Relaxed point defects in Tm2Si9B36C (Cm)

Each is one defect in a periodic cell, named by the atoms that it adds and removes. Nearby atoms may have rearranged, and its site needn't be the most stable one. Unless it was free, the lattice is the bulk crystal's, which may come from another functional.

Si in place of one B atom (B71C2Si19Tm4, charge -1), loosely relaxed in r2SCAN:
96
Lattice="4.1016 5.0428 7.6877 -4.1016 5.0428 -7.6877 -8.3459 5.0428 7.6796" pbc="T T T"
Si -3.409 5.51 -4.112
B -6.383 6.542 -3.857
B -3.759 7.167 -2.984
B -6.566 7.939 -2.855
B -5.375 6.644 -2.476
B -4.935 8.311 -2.271
Si -2.092 3.095 -1.892
Si -2.08 7.006 -1.871
Si -8.332 8.158 -1.882
Si -5.712 5.058 -1.288
B -4.216 9.172 -0.974
B -2.501 8.64 -0.681
Si -2.13 5.04 -0.571
Tm -6.219 7.564 -0.049
Tm 0.018 2.502 0.078
B -4.788 10.08 0.434
Si -4.197 5.049 0.542
B -3.721 8.62 0.635
Si -10.425 10.101 0.574
B -2.023 9.171 0.966
Si -0.54 5.041 1.188
Si -6.74 10.093 1.207
B -3.459 10.084 1.585
Si -4.111 3.103 1.878
Si -4.128 6.994 1.881
Si -10.357 8.16 1.903
B -1.295 1.823 2.338
B -7.535 6.855 2.314
B -1.301 8.238 2.334
B -0.861 3.531 2.521
B -0.851 6.514 2.523
B -7.053 8.571 2.513
B -7.042 11.625 2.506
B 0.338 2.324 2.887
B -5.879 7.277 2.894
B 0.345 7.742 2.911
B -2.475 3.023 3.044
B -2.474 7.027 3.036
B -8.678 8.082 3.016
Si -3.496 10.102 3.527
B -6.773 5.933 3.689
B -0.536 9.038 3.709
B -8.504 6.522 3.786
B -2.284 8.602 3.813
B 0.181 3.741 3.989
B -1.597 4.188 4.04
B -1.611 5.861 4.038
B 0.174 6.285 3.98
B -6.045 8.789 3.974
B -7.801 9.246 4.013
B -7.797 10.943 4.014
B -6.026 11.401 3.959
C -5.142 10.095 4.336
C 1.078 5.026 4.361
B -5.867 7.138 4.668
B 0.354 7.895 4.68
B -5.859 13.057 4.655
B -2.461 7.175 4.83
B -8.671 7.939 4.805
B -8.665 12.252 4.806
B -7.489 6.634 5.193
B -1.255 8.463 5.215
B -0.846 6.766 5.401
B -7.048 8.328 5.382
B -7.045 11.865 5.374
Si -4.231 6.982 5.82
B -4.983 10.092 5.941
B 1.247 5.037 5.969
Si -7.833 5.051 6.436
B -0.119 5.941 6.726
B -6.35 9.184 6.685
B -6.345 11.005 6.696
B 1.598 6.489 7.003
B -4.635 8.647 6.982
B -4.633 11.542 6.986
Si -4.266 5.049 7.161
B 2.652 5.048 7.209
B -3.582 10.092 7.177
Tm -2.105 7.607 7.699
Tm -8.312 12.63 7.703
B -6.925 10.096 8.095
B 0.382 6.506 8.323
B -5.859 8.635 8.291
B -5.855 11.566 8.303
B -4.166 9.183 8.632
B -4.161 11.011 8.643
B 2.078 5.965 8.674
B -5.603 10.097 9.248
Si -6.231 6.996 9.596
B -3.421 8.296 10.007
B -1.768 7.877 10.575
B -4.566 7.069 10.707
Si -5.652 10.088 11.192
B -2.66 9.224 11.372
B -4.4 8.631 11.483
B -3.376 8.514 12.885

Si in place of one B atom (B71C2Si19Tm4, charge -3), loosely relaxed in r2SCAN:
96
Lattice="4.1016 5.0428 7.6877 -4.1016 5.0428 -7.6877 -8.3459 5.0428 7.6796" pbc="T T T"
Si -3.34 5.728 -5.132
B -4.783 5.875 -3.867
B -6.398 6.508 -3.907
B -3.747 7.124 -3.045
B -6.563 7.928 -2.869
B -5.367 6.622 -2.445
B -4.943 8.319 -2.296
Si -2.099 3.091 -1.859
Si -2.107 6.983 -1.899
Si -8.318 8.152 -1.912
Si -5.744 5.039 -1.242
B -4.232 9.166 -0.996
B -2.516 8.625 -0.703
Si -2.109 5.046 -0.543
Tm -6.2 7.604 -0.097
Tm 0.074 2.3 0.287
B -4.816 10.068 0.413
Si -4.177 5.026 0.531
Si -10.45 10.09 0.486
B -3.749 8.606 0.615
B -2.059 9.158 0.963
Si -0.537 5.006 1.212
Si -6.755 10.099 1.19
B -3.496 10.061 1.572
Si -4.098 3.102 1.874
Si -4.145 6.986 1.875
Si -10.388 8.243 1.895
B -1.3 1.76 2.331
B -7.542 6.877 2.298
B -1.339 8.258 2.344
B -0.807 3.464 2.523
B -0.845 6.533 2.527
B -7.062 8.585 2.503
B -7 11.641 2.494
B -5.889 7.291 2.89
B 0.31 7.854 2.921
B -2.452 3.029 3.024
B -2.49 7.016 3.039
B -8.693 8.094 2.994
Si -3.54 10.072 3.513
B -6.787 5.952 3.677
B -0.627 9.155 3.747
B -8.516 6.537 3.762
B -2.339 8.575 3.823
B 0.176 3.709 3.998
B -1.558 4.171 4.008
B -1.6 5.852 4.029
B 0.167 6.332 3.99
B -6.068 8.798 3.976
B -7.815 9.257 4.003
B -7.793 10.956 3.996
B -6.027 11.417 3.959
C -5.163 10.105 4.337
C 1.074 5.049 4.359
B -5.89 7.153 4.667
B 0.328 7.981 4.698
B -5.865 13.07 4.652
B -2.489 7.143 4.834
B -8.7 7.949 4.788
B -8.678 12.261 4.775
B -7.518 6.641 5.176
B -1.317 8.459 5.237
B -0.861 6.774 5.394
B -7.067 8.335 5.381
B -7.059 11.875 5.362
Si -4.25 6.973 5.826
B -4.995 10.108 5.94
B 1.241 5.04 5.961
Si -7.866 5.052 6.393
B -0.135 5.931 6.71
B -6.359 9.19 6.677
B -6.361 11.01 6.689
B 1.584 6.487 7.012
B -4.634 8.674 6.965
B -4.649 11.563 6.977
Si -4.227 5.008 7.119
B 2.626 5.038 7.204
B -3.591 10.118 7.172
Tm -2.076 7.569 7.663
Tm -8.282 12.62 7.754
B -6.934 10.109 8.094
B 0.345 6.489 8.316
B -5.84 8.69 8.278
B -5.867 11.577 8.303
B -4.152 9.217 8.618
B -4.165 11.04 8.625
B 2.018 5.938 8.675
B -5.599 10.128 9.238
Si -5.988 7.029 9.423
B -3.384 8.323 9.99
B -1.745 7.894 10.575
B -4.499 7.092 10.669
Si -5.661 10.095 11.181
B -4.391 8.643 11.449
B -2.657 9.241 11.362
B -3.392 8.524 12.863

Si in place of one B atom (B71C2Si19Tm4, charge -2, atomic moments summing to 0.6 μB), loosely relaxed in r2SCAN:
96
Lattice="4.1016 5.0428 7.6877 -4.1016 5.0428 -7.6877 -8.3459 5.0428 7.6796" pbc="T T T"
Si -3.501 5.884 -5.299
B -4.764 5.871 -3.866
B -6.402 6.507 -3.899
B -3.753 7.135 -3.058
B -6.561 7.921 -2.872
B -5.365 6.627 -2.452
B -4.941 8.323 -2.298
Si -2.102 3.094 -1.861
Si -2.116 6.988 -1.907
Si -8.313 8.14 -1.908
Si -5.734 5.036 -1.242
B -4.237 9.166 -0.994
B -2.522 8.628 -0.702
Si -2.098 5.054 -0.562
Tm -6.208 7.601 -0.076
Tm -0.015 7.573 0.032
Tm 0.024 2.391 0.191
B -4.822 10.068 0.414
Si -4.173 5.033 0.549
Si -10.429 10.052 0.52
B -3.752 8.608 0.618
B -2.064 9.164 0.963
Si -0.517 5.022 1.222
Si -6.757 10.091 1.198
B -3.503 10.065 1.573
Si -4.102 3.092 1.875
Si -4.14 6.988 1.88
Si -10.366 8.154 1.87
B -1.331 1.778 2.311
B -7.537 6.867 2.308
B -1.337 8.26 2.343
B -0.797 3.47 2.529
B -0.84 6.542 2.528
B -7.059 8.577 2.512
B -7.003 11.634 2.502
B -5.885 7.285 2.897
B 0.324 7.851 2.918
B -2.444 3.029 3.02
B -2.485 7.023 3.037
B -8.69 8.086 3.009
Si -3.541 10.073 3.515
B -6.781 5.944 3.686
B -0.615 9.157 3.735
B -8.509 6.527 3.778
B -2.33 8.583 3.819
B 0.17 3.73 4.003
B -1.568 4.178 4.018
B -1.6 5.86 4.033
B 0.169 6.336 3.99
B -6.062 8.793 3.982
B -7.812 9.251 4.011
B -7.791 10.95 4.006
B -6.023 11.411 3.964
C -5.16 10.1 4.343
C 1.073 5.053 4.361
B -5.882 7.145 4.673
B 0.334 7.987 4.692
B -5.86 13.064 4.659
B -2.483 7.156 4.83
B -8.693 7.942 4.801
B -8.673 12.258 4.787
B -7.505 6.634 5.19
B -1.31 8.463 5.233
B -0.856 6.78 5.392
B -7.06 8.33 5.388
B -7.053 11.872 5.371
Si -4.239 6.977 5.824
B -4.983 10.102 5.944
B 1.238 5.041 5.961
Si -7.853 5.034 6.414
B -0.139 5.932 6.708
B -6.35 9.188 6.684
B -6.351 11.011 6.697
B 1.578 6.487 7.01
B -4.623 8.667 6.97
B -4.636 11.554 6.982
Si -4.237 5.023 7.113
B 2.625 5.037 7.203
B -3.58 10.111 7.179
Tm -2.094 7.555 7.67
B -6.921 10.104 8.099
B 0.335 6.488 8.314
B -5.826 8.682 8.281
B -5.852 11.563 8.304
B -4.143 9.21 8.624
B -4.153 11.029 8.633
B 2.006 5.945 8.667
B -5.589 10.118 9.247
Si -5.98 7.028 9.407
B -3.387 8.313 9.999
B -1.745 7.888 10.581
B -4.507 7.081 10.687
Si -5.659 10.091 11.19
B -2.656 9.234 11.368
B -4.391 8.639 11.462
B -3.386 8.521 12.869

Si in place of one C atom (B72CSi19Tm4, charge +2), loosely relaxed in r2SCAN:
96
Lattice="4.1016 5.0428 7.6877 -4.1016 5.0428 -7.6877 -8.3459 5.0428 7.6796" pbc="T T T"
B -4.635 5.918 -3.963
B -6.34 6.57 -3.844
B -3.748 7.139 -2.991
B -6.569 7.948 -2.841
B -5.356 6.628 -2.447
B -4.938 8.324 -2.275
Si -2.104 3.101 -1.866
Si -2.113 6.976 -1.858
Si -8.355 8.157 -1.874
Si -5.697 5.04 -1.2
B -4.247 9.171 -0.971
B -2.534 8.629 -0.682
Si -2.118 5.043 -0.541
Tm -0.024 2.519 0.015
Tm -6.242 7.562 0.008
Tm -0.034 7.564 0.01
B -4.839 10.084 0.43
Si -4.15 5.035 0.569
B -3.759 8.602 0.633
Si -10.422 10.101 0.562
B -2.051 9.155 0.967
Si -0.53 5.04 1.215
Si -6.79 10.09 1.214
B -3.511 10.073 1.528
Si -4.154 3.113 1.897
Si -4.132 6.975 1.891
Si -10.375 8.151 1.871
B -1.327 1.811 2.338
B -7.598 6.811 2.314
B -1.288 8.255 2.331
B -0.85 3.523 2.537
B -0.823 6.553 2.528
B -7.12 8.506 2.458
B -7.132 11.67 2.47
B -5.938 7.159 2.849
B 0.323 2.234 2.915
B 0.354 7.848 2.912
B -2.491 3.047 3.049
B -2.466 7.03 3.038
B -8.732 8.057 3.013
Si -3.193 10.055 3.406
B -6.849 5.889 3.684
B -0.511 9.198 3.713
B -8.54 6.525 3.793
B -6.127 8.543 3.842
B -2.2 8.553 3.814
B -6.158 11.619 3.876
B 0.157 3.733 4.004
B -1.595 4.199 4.041
B -1.593 5.882 4.041
B 0.178 6.347 3.988
B -7.808 9.233 3.974
B -7.83 10.948 3.992
Si -5.199 10.105 4.306
C 1.047 5.049 4.369
B -5.889 7.036 4.649
B 0.37 7.988 4.686
B -5.914 13.137 4.665
B -2.457 7.187 4.836
B -8.681 7.935 4.82
B -8.707 12.232 4.83
B -7.527 6.603 5.197
B -1.244 8.497 5.235
B -0.837 6.805 5.407
B -7.02 8.303 5.357
B -7.06 11.887 5.375
Si -4.236 6.967 5.817
B 1.222 5.034 5.983
B -4.847 10.096 6.181
Si -7.874 5.045 6.47
B -0.142 5.949 6.725
B -6.308 9.172 6.676
B -6.316 11.019 6.692
B 1.57 6.492 7.016
Si -4.259 5.041 7.149
B -4.614 8.616 7.057
B -4.62 11.571 7.061
B 2.617 5.046 7.218
B -3.547 10.09 7.302
Tm -2.14 7.569 7.701
B -6.937 10.087 8.086
B 0.337 6.516 8.334
B -5.882 8.631 8.336
B -5.875 11.564 8.332
B 2.045 5.964 8.671
B -4.193 9.186 8.698
B -4.189 11.004 8.696
B -5.633 10.108 9.254
Si -6.282 6.995 9.579
B -3.5 8.318 10.018
B -1.848 7.96 10.555
B -4.648 7.07 10.722
Si -5.701 10.077 11.224
B -2.751 9.238 11.378
B -4.471 8.615 11.512
B -3.444 8.526 12.904

Si in place of one C atom (B72CSi19Tm4, charge +1, atomic moments summing to 0.7 μB), loosely relaxed in r2SCAN:
96
Lattice="4.1016 5.0428 7.6877 -4.1016 5.0428 -7.6877 -8.3459 5.0428 7.6796" pbc="T T T"
B -4.624 5.925 -3.975
B -6.32 6.562 -3.874
B -3.743 7.139 -2.998
B -6.564 7.936 -2.852
B -5.356 6.626 -2.461
B -4.937 8.321 -2.28
Si -2.111 3.099 -1.866
Si -2.11 6.977 -1.858
Si -8.35 8.145 -1.876
Si -5.714 5.042 -1.211
B -4.244 9.171 -0.974
B -2.527 8.631 -0.691
Si -2.121 5.038 -0.548
Tm -0.015 2.521 0.006
Tm -6.249 7.562 0.015
Tm -0.023 7.563 0.011
B -4.823 10.084 0.432
Si -4.168 5.051 0.568
B -3.748 8.61 0.629
Si -10.419 10.09 0.566
B -2.037 9.162 0.948
Si -0.534 5.043 1.219
Si -6.776 10.088 1.222
B -3.471 10.083 1.516
Si -4.145 3.108 1.888
Si -4.137 6.988 1.896
Si -10.378 8.142 1.879
B -1.307 1.818 2.324
B -7.606 6.811 2.328
B -1.29 8.261 2.326
B -0.841 3.527 2.532
B -0.829 6.557 2.528
B -7.122 8.507 2.478
B -7.123 11.668 2.476
B 0.338 2.241 2.914
B -5.945 7.172 2.864
B 0.349 7.848 2.913
B -2.478 3.043 3.038
B -2.47 7.037 3.037
B -8.736 8.057 3.03
Si -3.207 10.075 3.384
B -6.85 5.893 3.697
B -0.516 9.202 3.707
B -8.554 6.514 3.814
B -2.214 8.566 3.81
B -6.137 8.563 3.873
B -6.14 11.608 3.876
B 0.161 3.74 3.999
B -1.595 4.197 4.036
B -1.597 5.884 4.04
B 0.174 6.345 3.988
B -7.815 9.228 3.991
B -7.823 10.944 3.997
Si -5.146 10.093 4.306
C 1.041 5.047 4.371
B -5.901 7.046 4.663
B 0.362 7.991 4.683
B -5.908 13.13 4.665
B -2.463 7.192 4.832
B -8.689 7.936 4.827
B -8.699 12.233 4.828
B -7.529 6.609 5.207
B -1.253 8.5 5.229
B -0.842 6.807 5.404
B -7.038 8.301 5.373
B -7.055 11.879 5.376
Si -4.241 6.974 5.82
B 1.224 5.038 5.97
B -4.884 10.086 6.175
Si -7.87 5.043 6.466
B -0.141 5.951 6.721
B -6.33 9.166 6.694
B -6.332 11.008 6.706
B 1.576 6.494 7.003
B -4.632 8.614 7.062
B -4.633 11.558 7.065
Si -4.253 5.034 7.156
B 2.625 5.045 7.197
B -3.568 10.087 7.3
Tm -2.145 7.567 7.702
B -6.946 10.084 8.096
B 0.352 6.517 8.322
B -5.89 8.625 8.335
B -5.887 11.555 8.337
B 2.064 5.968 8.647
B -4.203 9.18 8.698
B -4.201 10.998 8.704
B -5.651 10.093 9.275
Si -6.276 6.997 9.578
B -3.498 8.317 10.021
B -1.844 7.957 10.557
B -4.639 7.068 10.724
Si -5.701 10.081 11.223
B -2.746 9.239 11.383
B -4.467 8.618 11.514
B -3.434 8.522 12.904

B in place of one Tm atom (B73C2Si18Tm3, charge -2), loosely relaxed in r2SCAN:
96
Lattice="4.1016 5.0428 7.6877 -4.1016 5.0428 -7.6877 -8.3459 5.0428 7.6796" pbc="T T T"
B -4.672 5.904 -3.983
B -6.389 6.491 -3.872
B -3.766 7.114 -3.003
B -6.564 7.911 -2.85
B -5.376 6.608 -2.468
B -4.944 8.299 -2.28
Si -2.074 3.033 -1.856
Si -2.123 6.964 -1.862
Si -8.34 8.143 -1.884
Si -5.708 5.018 -1.238
B -4.242 9.152 -0.981
B -2.53 8.628 -0.69
Si -2.117 4.993 -0.598
Tm -0.083 7.539 0.037
Tm -6.2 7.563 -0.017
B -4.816 10.07 0.419
Si -4.162 5.035 0.561
B -3.752 8.61 0.625
Si -10.439 10.095 0.558
B -2.058 9.171 0.955
Si -0.51 4.818 1.102
Si -6.763 10.079 1.205
B -3.489 10.074 1.569
Si -4.126 3.08 1.882
Si -4.128 6.99 1.889
Si -10.344 8.154 1.862
B -1.338 1.775 2.328
B -7.525 6.852 2.31
B -1.312 8.254 2.322
B -0.811 6.518 2.47
B -7.055 8.558 2.517
B -7.075 11.615 2.502
B -0.861 3.492 2.553
B 0.303 2.217 2.928
B -5.882 7.265 2.902
B 0.341 7.836 2.891
B -2.471 2.999 3.041
B -2.454 7.02 3.01
B -8.684 8.062 3.02
Si -3.532 10.067 3.509
B -6.787 5.922 3.69
B -0.553 9.187 3.693
B -8.501 6.508 3.777
B -2.293 8.591 3.795
B 0.155 3.715 3.99
B -1.592 4.166 4.032
B -1.583 5.86 4.004
B 0.18 6.325 3.956
B -6.063 8.775 3.985
B -7.821 9.23 4.023
B -7.84 10.932 3.997
B -6.062 11.39 3.961
C 1.066 5.023 4.346
C -5.165 10.083 4.338
B -5.887 7.121 4.683
B 0.378 7.983 4.666
B -5.892 13.044 4.664
B -2.454 7.168 4.801
B -8.694 7.912 4.803
B -8.703 12.245 4.797
B -7.509 6.601 5.199
B -1.259 8.475 5.194
B -0.831 6.786 5.371
B -7.076 8.292 5.393
B -7.078 11.858 5.368
Si -4.222 6.964 5.811
B -4.963 10.096 5.934
B 1.232 5.025 5.962
Si -7.887 5.093 6.483
B -0.127 5.929 6.706
B -6.324 9.181 6.67
B -6.346 11.011 6.689
B 1.589 6.477 6.995
B -4.601 8.642 6.969
B -4.628 11.543 6.979
Si -4.266 5.026 7.15
B 2.619 5.03 7.202
B -3.561 10.094 7.181
Tm -2.06 7.519 7.674
B -7.489 8.349 7.845
B -6.875 10.126 8.094
B 0.374 6.489 8.306
B -5.785 8.667 8.287
B -5.825 11.573 8.302
B -4.123 9.194 8.63
B -4.131 11.019 8.63
B 2.064 5.957 8.666
B -5.564 10.114 9.254
Si -6.38 7.007 9.502
B -3.432 8.284 10.006
B -1.789 7.858 10.58
B -4.624 7.077 10.671
Si -5.655 10.082 11.197
B -2.684 9.21 11.379
B -4.414 8.619 11.482
B -3.411 8.518 12.913

B in place of one Tm atom (B73C2Si18Tm3, charge -1, atomic moments summing to 0.6 μB), loosely relaxed in r2SCAN:
96
Lattice="4.1016 5.0428 7.6877 -4.1016 5.0428 -7.6877 -8.3459 5.0428 7.6796" pbc="T T T"
B -4.673 5.892 -3.987
B -6.389 6.479 -3.877
B -3.765 7.103 -3.005
B -6.565 7.902 -2.857
B -5.376 6.599 -2.473
B -4.943 8.291 -2.288
Si -2.081 3.026 -1.859
Si -2.122 6.96 -1.867
Si -8.34 8.143 -1.89
Si -5.713 5.012 -1.246
B -4.246 9.144 -0.984
B -2.538 8.616 -0.691
Si -2.125 4.986 -0.602
Tm -6.199 7.555 -0.018
Tm -0.066 7.642 -0.003
B -4.819 10.063 0.416
Si -4.165 5.027 0.546
Si -10.437 10.079 0.532
B -3.759 8.6 0.624
B -2.067 9.159 0.955
Si -0.553 4.87 1.123
Si -6.759 10.076 1.209
B -3.495 10.066 1.567
Si -4.124 3.072 1.879
Si -4.133 6.981 1.888
Si -10.346 8.157 1.871
B -1.339 1.761 2.324
B -7.523 6.857 2.311
B -1.313 8.242 2.316
B -0.86 3.472 2.546
B -0.803 6.512 2.493
B -7.056 8.561 2.518
B -7.073 11.617 2.497
B 0.302 2.203 2.927
B -5.881 7.268 2.904
B 0.344 7.833 2.89
B -2.474 2.988 3.036
B -2.457 7.005 3.006
B -8.685 8.068 3.017
Si -3.537 10.057 3.509
B -6.787 5.927 3.69
B -0.556 9.177 3.69
B -8.502 6.514 3.775
B -2.297 8.578 3.79
B 0.158 3.705 3.987
B -1.593 4.158 4.028
B -1.584 5.849 4.01
B 0.185 6.318 3.961
B -6.065 8.779 3.986
B -7.825 9.236 4.018
B -7.843 10.936 3.995
B -6.062 11.394 3.958
C 1.065 5.013 4.345
C -5.17 10.087 4.341
B -5.888 7.124 4.684
B 0.375 7.977 4.666
B -5.89 13.046 4.66
B -2.456 7.159 4.8
B -8.699 7.919 4.801
B -8.705 12.25 4.796
B -7.512 6.61 5.195
B -1.263 8.465 5.19
B -0.831 6.779 5.371
B -7.082 8.3 5.39
B -7.081 11.861 5.366
Si -4.226 6.964 5.808
B -4.974 10.095 5.934
B 1.229 5.013 5.961
Si -7.894 5.1 6.47
B -0.127 5.92 6.704
B -6.34 9.178 6.676
B -6.349 11.019 6.689
B 1.589 6.466 6.993
B -4.596 8.641 6.97
B -4.637 11.547 6.978
Si -4.257 5.032 7.154
B 2.614 5.016 7.202
B -3.568 10.092 7.176
Tm -2.045 7.509 7.669
B -7.41 8.474 7.967
B -6.864 10.145 8.105
B 0.372 6.481 8.304
B -5.759 8.676 8.304
B -5.828 11.59 8.303
B -4.113 9.2 8.636
B -4.132 11.025 8.633
B 2.059 5.945 8.665
B -5.547 10.132 9.261
Si -6.375 6.977 9.521
B -3.426 8.291 10.005
B -1.786 7.86 10.578
B -4.615 7.088 10.673
Si -5.656 10.084 11.203
B -2.68 9.215 11.377
B -4.413 8.623 11.477
B -3.409 8.52 12.907

B in place of one Si atom (B73C2Si17Tm4, charge +1), loosely relaxed in r2SCAN:
96
Lattice="4.1016 5.0428 7.6877 -4.1016 5.0428 -7.6877 -8.3459 5.0428 7.6796" pbc="T T T"
B -4.571 5.905 -3.993
B -6.308 6.304 -3.885
B -3.728 7.133 -3.011
B -6.57 7.823 -2.863
B -5.329 6.575 -2.474
B -4.942 8.29 -2.297
Si -2.092 3.087 -1.871
Si -2.085 6.994 -1.866
Si -8.326 8.117 -1.89
Si -5.676 5.042 -1.187
B -4.248 9.166 -0.975
B -2.526 8.635 -0.672
Si -2.11 5.049 -0.546
Tm -6.246 7.565 0.023
B -4.82 10.083 0.437
Si -4.133 5.033 0.6
B -3.752 8.634 0.648
Si -10.396 10.093 0.552
B -2.049 9.191 0.967
Si -0.548 5.039 1.217
Si -6.75 10.088 1.21
B -3.518 10.081 1.673
Si -4.13 3.071 1.881
Si -4.123 7.018 1.894
Si -10.336 8.132 1.862
B -1.298 1.742 2.326
B -7.54 6.839 2.32
B -1.281 8.338 2.324
B -0.871 3.484 2.524
B -0.864 6.6 2.519
B -7.053 8.555 2.505
B -7.046 11.616 2.502
B 0.352 2.234 2.895
B -5.88 7.259 2.882
B 0.361 7.851 2.893
B -2.499 2.912 3.037
B -2.493 7.171 3.041
B -8.68 8.073 3.022
B -3.686 10.12 3.379
B -6.77 5.917 3.687
B -0.457 9.226 3.688
B -8.497 6.513 3.797
B -2.185 8.794 3.805
B -6.01 8.777 3.932
B -5.996 11.397 3.923
B 0.145 3.732 3.983
B -1.642 4.161 4.023
B -1.648 5.92 4.027
B 0.158 6.354 3.973
B -7.775 9.24 4.006
B -7.779 10.925 4.009
C 1.039 5.051 4.346
C -4.977 10.087 4.273
B -5.849 13.043 4.646
B -5.846 7.127 4.65
B 0.376 7.993 4.67
B -2.473 7.304 4.82
B -8.65 7.936 4.817
B -8.653 12.229 4.816
B -7.467 6.627 5.192
B -1.222 8.553 5.221
B -0.853 6.838 5.388
B -7.008 8.332 5.364
B -7.017 11.839 5.362
Si -4.22 7.003 5.812
B -4.906 10.086 5.92
B 1.209 5.04 5.961
Si -7.839 5.036 6.441
B -0.148 5.953 6.721
B -6.313 9.183 6.67
B -6.313 10.986 6.679
B 1.575 6.486 7.016
B -4.615 8.641 6.993
B -4.616 11.53 6.995
Si -4.22 5.039 7.115
B 2.623 5.043 7.194
B -3.556 10.087 7.204
Tm -8.322 7.556 7.667
Tm -2.14 7.57 7.717
Tm -8.331 12.606 7.663
B -6.917 10.085 8.088
B 0.352 6.494 8.34
B -5.848 8.63 8.298
B -5.847 11.547 8.297
B -4.157 9.178 8.644
B 2.053 5.937 8.665
B -4.156 10.998 8.652
B -5.598 10.091 9.255
Si -6.23 7.008 9.566
B -3.429 8.286 10.012
B -1.776 7.873 10.569
B -4.575 7.05 10.714
Si -5.665 10.08 11.205
B -2.666 9.212 11.372
B -4.408 8.615 11.495
B -3.366 8.495 12.885

B in place of one Si atom (B73C2Si17Tm4, charge -1), loosely relaxed in r2SCAN:
96
Lattice="4.1016 5.0428 7.6877 -4.1016 5.0428 -7.6877 -8.3459 5.0428 7.6796" pbc="T T T"
B -4.664 5.916 -3.989
B -6.392 6.513 -3.882
B -3.735 7.118 -3.025
B -6.554 7.941 -2.862
B -5.365 6.624 -2.485
B -4.913 8.314 -2.305
Si -2.099 3.091 -1.872
Si -2.094 6.977 -1.864
Si -8.347 8.17 -1.856
Si -5.721 5.037 -1.236
B -4.218 9.168 -0.997
B -2.503 8.635 -0.694
Si -2.124 5.04 -0.548
Tm -6.248 7.563 0.003
B -4.816 10.08 0.404
B -10.442 10.083 0.542
Si -4.178 5.034 0.566
B -3.741 8.621 0.618
B -2.049 9.174 0.961
Si -0.527 5.039 1.2
Si -6.798 10.081 1.192
B -3.494 10.084 1.571
Si -10.335 8.313 1.779
Si -4.131 3.086 1.875
Si -4.127 7 1.883
B -1.324 1.794 2.328
B -7.551 6.847 2.322
B -1.315 8.282 2.332
B -0.823 3.505 2.512
B -0.817 6.574 2.509
B -7.06 8.56 2.519
B -7.055 11.603 2.515
B 0.355 2.189 2.875
B -5.887 7.267 2.896
B 0.359 7.891 2.874
B -2.464 3.028 3.027
B -2.463 7.044 3.031
B -8.706 8.085 3.007
Si -3.534 10.079 3.515
B -6.788 5.919 3.693
B -0.559 9.207 3.694
B -8.514 6.513 3.795
B -2.3 8.606 3.814
B 0.19 3.727 3.969
B -1.569 4.189 4.011
B -1.572 5.884 4.015
B 0.201 6.352 3.958
B -6.052 8.778 3.977
B -7.809 9.232 4.017
B -7.811 10.927 4.021
B -6.042 11.388 3.967
C 1.078 5.042 4.343
C -5.156 10.085 4.342
B -5.869 7.126 4.668
B 0.365 8.002 4.657
B -5.87 13.038 4.663
B -2.457 7.175 4.826
B -8.679 7.925 4.814
B -8.682 12.234 4.813
B -7.485 6.611 5.211
B -1.265 8.493 5.209
B -0.821 6.806 5.379
B -7.049 8.313 5.384
B -7.058 11.851 5.38
Si -4.243 6.944 5.839
B -4.987 10.079 5.947
B 1.258 5.036 5.951
Si -7.693 5.038 6.564
B -0.117 5.947 6.699
B -6.353 9.168 6.692
B -6.352 10.991 6.701
B 1.598 6.482 6.996
B -4.642 8.632 6.984
B -4.641 11.528 6.986
B 2.67 5.04 7.213
B -3.591 10.082 7.188
Si -4.466 5.036 7.252
Tm -8.301 7.509 7.713
Tm -2.153 7.556 7.695
Tm -8.305 12.655 7.712
B -6.929 10.08 8.1
B 0.362 6.503 8.306
B -5.864 8.595 8.303
B -5.861 11.571 8.304
B -4.177 9.168 8.638
B -4.175 10.998 8.646
B 2.054 5.951 8.657
B -5.613 10.084 9.252
Si -6.232 6.816 9.476
B -3.441 8.271 10.013
B -1.782 7.856 10.583
B -4.604 7.032 10.698
Si -5.646 10.079 11.192
B -2.683 9.204 11.377
B -4.419 8.606 11.489
B -3.384 8.509 12.903
